Relaxed structures: Cmcm CaSO4(100) on P63/mmc MoTe2(0001)

1 cell of CaSO4(100) on 4 of MoTe2(0001), with [010] along [1-100]; the film is strained by +1.7% and −0.6% in the plane and +0.1% along its normal. The learned potential PET-MAD placed the film on the substrate, for up to three pairs of terminations. DFT then relaxed up to 6 Å on each side of the interface, with the rest of the substrate held and the rest of the film rigid, and the same atoms of each slab alone.

The interface (12 Ca, 16 Mo, 48 O, 12 S and 32 Te atoms), relaxed in r2SCAN+rVV10:
120
Lattice="0 6.1415 0 -7.0916 0 0 0 0 60.48" pbc="T T F"
Te -5.324 1.024 6.626
Te -1.778 1.024 6.626
Te -3.551 4.094 6.626
Te -0.005 4.094 6.626
Mo -3.553 2.048 8.416
Mo -0.007 2.048 8.416
Mo -5.326 5.119 8.416
Mo -1.78 5.119 8.416
Te -5.325 1.024 10.209
Te -1.779 1.024 10.209
Te -3.552 4.094 10.209
Te -0.006 4.094 10.209
Te -3.546 2.047 13.687
Te 0 2.047 13.687
Te -5.319 5.118 13.687
Te -1.773 5.118 13.687
Mo -5.319 1.024 15.483
Mo -1.773 1.024 15.483
Mo -3.546 4.094 15.483
Mo 0 4.094 15.483
Te -3.546 2.047 17.278
Te 0 2.047 17.278
Te -5.319 5.118 17.278
Te -1.773 5.118 17.278
Te -5.319 1.024 20.807
Te -1.773 1.024 20.807
Te -3.546 4.094 20.807
Te 0 4.094 20.807
Mo -3.546 2.047 22.602
Mo 0 2.047 22.602
Mo -5.319 5.118 22.602
Mo -1.773 5.118 22.602
Te -5.319 1.024 24.398
Te -1.773 1.024 24.398
Te -3.546 4.094 24.398
Te 0 4.094 24.398
Te -7.082 2.037 27.884
Te -3.536 2.041 27.888
Te -5.308 5.103 27.888
Te -1.765 5.103 27.888
Mo -5.309 1.011 29.673
Mo -1.763 1.011 29.673
Mo -7.082 4.083 29.684
Mo -3.536 4.086 29.69
Te -7.082 2.025 31.469
Te -3.536 2.025 31.475
Te -5.312 5.115 31.469
Te -1.759 5.115 31.469
O -3.53 4.128 34.174
O -7.079 4.224 34.181
O -5.898 2.326 35.188
O -1.164 2.327 35.194
S -3.532 5.117 35.25
O -4.71 6.026 35.179
O -2.352 6.025 35.183
S -7.076 3.235 35.257
Ca -7.077 0.143 35.376
Ca -3.531 2.067 35.358
O -7.072 3.995 36.539
O -3.534 4.359 36.532
O -7.072 1.036 37.596
O -3.534 1.169 37.593
S -7.078 0.162 38.795
S -3.528 2.042 38.792
O -4.717 2.92 38.799
O -2.341 2.924 38.784
Ca -7.076 3.247 38.795
Ca -3.53 5.1 38.792
O -5.888 5.427 38.802
O -1.173 5.423 38.788
O -7.088 1.051 39.978
O -3.518 1.156 39.978
O -7.084 4.121 41.083
O -3.514 4.227 41.082
Ca -7.077 0.188 42.268
Ca -3.523 2.017 42.269
O -5.89 2.352 42.272
O -1.176 2.367 42.268
S -7.078 3.24 42.27
S -3.523 5.107 42.269
O -4.711 5.996 42.269
O -2.334 5.981 42.27
O -7.088 4.122 43.456
O -3.518 4.226 43.455
O -7.084 1.05 44.561
O -3.514 1.156 44.56
S -7.078 0.169 45.748
S -3.523 2.037 45.746
O -4.711 2.925 45.746
O -2.334 2.91 45.748
Ca -7.077 3.259 45.746
Ca -3.523 5.088 45.747
O -5.89 5.423 45.75
O -1.176 5.438 45.746
O -7.088 1.051 46.934
O -3.518 1.156 46.933
O -7.084 4.121 48.039
O -3.514 4.227 48.038
Ca -7.074 0.184 49.238
Ca -3.53 2.02 49.238
O -5.887 2.36 49.222
O -1.172 2.36 49.237
S -7.076 3.239 49.225
S -3.526 5.107 49.224
O -4.716 5.984 49.22
O -2.339 5.989 49.237
O -7.069 4.116 50.419
O -3.535 4.231 50.419
O -7.067 0.92 51.505
O -3.531 1.285 51.503
Ca -7.074 3.196 52.623
Ca -3.529 5.145 52.626
S -7.074 0.166 52.796
S -3.529 2.037 52.795
O -1.16 5.395 52.849
O -4.705 2.952 52.857
O -2.351 2.95 52.851
O -5.898 5.394 52.857
O -3.529 1.047 53.865
O -7.078 1.157 53.866

The strained slab of Cmcm CaSO4(100) alone (12 Ca, 48 O and 12 S atoms), relaxed in r2SCAN+rVV10:
72
Lattice="0 6.1415 0 -7.0916 0 0 0 0 33.6" pbc="T T F"
O -3.528 4.116 6.942
O -7.077 4.208 6.943
O -5.897 2.309 7.957
O -1.161 2.31 7.963
S -7.074 3.222 8.017
S -3.53 5.102 8.016
O -4.707 6.016 7.957
O -2.352 6.014 7.962
Ca -7.074 0.114 8.176
Ca -3.529 2.069 8.176
O -7.07 3.979 9.306
O -3.532 4.346 9.306
O -7.071 1.028 10.387
O -3.533 1.155 10.387
S -7.077 0.154 11.585
S -3.526 2.031 11.585
O -4.716 2.908 11.59
O -2.339 2.912 11.573
Ca -7.074 3.239 11.57
Ca -3.529 5.087 11.569
O -5.887 5.417 11.589
O -1.171 5.413 11.575
O -7.086 1.04 12.77
O -3.515 1.144 12.769
O -7.082 4.109 13.875
O -3.512 4.215 13.874
Ca -7.075 0.176 15.06
Ca -3.521 2.006 15.061
O -5.887 2.341 15.064
O -1.173 2.356 15.06
S -7.075 3.229 15.062
S -3.521 5.096 15.06
O -4.709 5.984 15.06
O -2.331 5.969 15.062
O -7.086 4.111 16.248
O -3.515 4.215 16.247
O -7.082 1.039 17.353
O -3.512 1.145 17.352
S -7.075 0.158 18.54
S -3.521 2.025 18.538
O -4.709 2.914 18.538
O -2.331 2.898 18.54
Ca -7.075 3.247 18.538
Ca -3.521 5.077 18.538
O -5.887 5.412 18.541
O -1.173 5.427 18.538
O -7.086 1.04 19.726
O -3.515 1.144 19.725
O -7.082 4.109 20.831
O -3.512 4.215 20.83
Ca -7.072 0.173 22.029
Ca -3.527 2.009 22.029
O -5.885 2.349 22.014
O -1.169 2.348 22.029
S -7.073 3.228 22.017
S -3.524 5.096 22.016
O -4.714 5.973 22.012
O -2.337 5.978 22.028
O -7.067 4.105 23.211
O -3.532 4.22 23.21
O -7.065 0.909 24.297
O -3.528 1.274 24.295
Ca -7.071 3.185 25.415
Ca -3.527 5.134 25.417
S -7.071 0.155 25.587
S -3.526 2.026 25.587
O -4.702 2.94 25.649
O -2.349 2.939 25.643
O -5.895 5.382 25.649
O -1.157 5.384 25.641
O -3.527 1.036 26.657
O -7.076 1.145 26.657
